Relaxed crystal structures

UZrTe8 (P4/mcc), relaxed in r2SCAN:
{"group": "P4/mcc", "cell": {"a": 9.578, "c": 7.512}, "sites": [["U", "2a", 0, 0, 0.25], ["Zr", "2c", 0.5, 0.5, 0.25], ["Te", "8m", 0.2381, 0.1103, 0], ["Te", "8m", 0.271, 0.407, 0]]}

PaUTe8 (P4/mcc), relaxed in r2SCAN:
{"group": "P4/mcc", "cell": {"a": 9.686, "c": 7.839}, "sites": [["U", "2a", 0, 0, 0.25], ["Pa", "2c", 0.5, 0.5, 0.25], ["Te", "8m", 0.2349, 0.1039, 0], ["Te", "8m", 0.2656, 0.396, 0]]}

UTaTe8 (P4/mcc), relaxed in r2SCAN:
{"group": "P4/mcc", "cell": {"a": 9.551, "c": 7.104}, "sites": [["U", "2a", 0, 0, 0.25], ["Ta", "2c", 0.5, 0.5, 0.25], ["Te", "8m", 0.1065, 0.249, 0], ["Te", "8m", 0.2765, 0.5924, 0]]}
